Relaxed crystal structures

CaMnSi (Pnma), relaxed in r2SCAN:
{"group": "Pnma", "cell": {"a": 7.267, "b": 4.301, "c": 7.803}, "sites": [["Ca", "4c", 0.0093, 0.25, 0.1834], ["Mn", "4c", 0.1374, 0.25, 0.5639], ["Si", "4c", 0.2879, 0.25, 0.8909]]}

MgMnSi (P4/nmm), relaxed in r2SCAN:
{"group": "P4/nmm", "origin": 2, "cell": {"a": 4.321, "c": 6.072}, "sites": [["Mg", "2b", 0.75, 0.25, 0.5], ["Mn", "2a", 0.75, 0.25, 0], ["Si", "2c", 0.25, 0.25, 0.2269]]}
